Relaxed surfaces of Cu3Au (Pm-3m)

Miller indices refer to the conventional cell with roughly a = 3.7 Å. A slab's termination, or an adsorbate's site, needn't be the most stable one. Unless it was free, the lattice is the bulk crystal's, which may come from another functional.

A (111) slab with CO2H added as an adsorbate (Au4CCu12HO2), relaxed in r2SCAN with the first 8 atoms held:
20
Lattice="5.2812 0 0 2.6406 4.5737 0 0 0 20.6882" pbc="T T F"
Au 5.281 3.049 5.825
Cu 1.276 0.737 5.927
Cu 4.005 0.737 5.927
Cu 2.641 3.1 5.927
Au 2.641 1.525 8.035
Cu 5.281 1.532 8.023
Cu 3.968 3.808 8.023
Cu 6.595 3.808 8.023
Cu 1.322 2.272 10.149
Cu 3.965 2.282 10.135
Cu 2.634 0.013 10.175
Au 5.276 0.007 10.196
Cu 2.651 2.931 12.21
Au 5.286 2.985 12.267
Cu 1.29 0.689 12.371
Cu 3.98 0.696 12.386
C 3.223 0.884 14.164
O 1.981 0.907 14.306
H 4.875 0.968 15.078
O 3.929 0.963 15.288

A (111) slab with CO2H added as an adsorbate (Au4CCu12HO2), relaxed in r2SCAN with the first 8 atoms held:
20
Lattice="5.2812 0 0 2.6406 4.5737 0 0 0 20.6882" pbc="T T F"
Au 5.281 3.049 5.825
Cu 1.276 0.737 5.927
Cu 4.005 0.737 5.927
Cu 2.641 3.1 5.927
Au 2.641 1.525 8.035
Cu 5.281 1.532 8.023
Cu 3.968 3.808 8.023
Cu 6.595 3.808 8.023
Au 5.279 0.016 10.149
Cu 3.99 2.317 10.149
Cu 6.576 2.296 10.162
Cu 5.258 4.54 10.2
Cu 3.865 0.789 12.188
Cu 2.623 2.988 12.182
Cu 1.332 0.743 12.335
Au 5.257 3.045 12.425
C 5.603 2.248 14.336
O 0.909 1.166 14.427
H 4.774 3.68 15.242
O 5.221 2.846 15.457

A (111) slab with CO2H added as an adsorbate (Au4CCu12HO2), relaxed in r2SCAN with the first 8 atoms held:
20
Lattice="5.2812 0 0 2.6406 4.5737 0 0 0 20.6882" pbc="T T F"
Au 5.281 3.049 5.825
Cu 1.276 0.737 5.927
Cu 4.005 0.737 5.927
Cu 2.641 3.1 5.927
Au 2.641 1.525 8.035
Cu 5.281 1.532 8.023
Cu 3.968 3.808 8.023
Cu 6.595 3.808 8.023
Au 5.281 0.003 10.192
Cu 1.336 2.28 10.158
Cu 3.945 2.28 10.158
Cu 5.281 4.567 10.152
Cu 1.366 0.767 12.296
Cu 3.916 0.767 12.296
Au 5.281 3.01 12.267
Cu 2.641 3.168 12.367
O 2.641 1.098 14.149
C 2.641 2.354 14.107
H 2.641 3.909 15.157
O 2.641 2.952 15.293

A (111) slab with CO2H added as an adsorbate (Au4CCu12HO2), relaxed in r2SCAN with the first 8 atoms held:
20
Lattice="5.2812 0 0 2.6406 4.5737 0 0 0 20.6882" pbc="T T F"
Au 5.281 3.049 5.825
Cu 1.276 0.737 5.927
Cu 4.005 0.737 5.927
Cu 2.641 3.1 5.927
Au 2.641 1.525 8.035
Cu 5.281 1.532 8.023
Cu 3.968 3.808 8.023
Cu 6.595 3.808 8.023
Cu 2.627 0.006 10.138
Cu 3.949 2.296 10.138
Cu 1.339 2.276 10.185
Au 2.646 4.57 10.193
Cu 3.841 0.832 12.178
Au 5.215 3.087 12.251
Cu 1.266 0.807 12.374
Cu 2.575 3.074 12.374
O 1.411 0.933 14.332
O 2.538 2.885 14.332
C 1.988 1.901 14.886
H 2.017 1.885 15.986

A (111) slab with CO2H added as an adsorbate (Au4CCu12HO2), relaxed in r2SCAN with the first 8 atoms held:
20
Lattice="5.2812 0 0 2.6406 4.5737 0 0 0 20.6882" pbc="T T F"
Au 5.281 3.049 5.825
Cu 1.276 0.737 5.927
Cu 4.005 0.737 5.927
Cu 2.641 3.1 5.927
Au 2.641 1.525 8.035
Cu 5.281 1.532 8.023
Cu 3.968 3.808 8.023
Cu 6.595 3.808 8.023
Cu 5.281 4.561 10.139
Au 5.281 0.01 10.199
Cu 1.35 2.28 10.157
Cu 3.931 2.28 10.157
Au 5.281 2.979 12.233
Cu 1.385 0.769 12.297
Cu 3.896 0.769 12.297
Cu 2.641 3.13 12.344
O 2.641 0.807 14.062
O 2.641 3.031 14.353
C 2.641 1.861 14.778
H 2.641 1.707 15.866
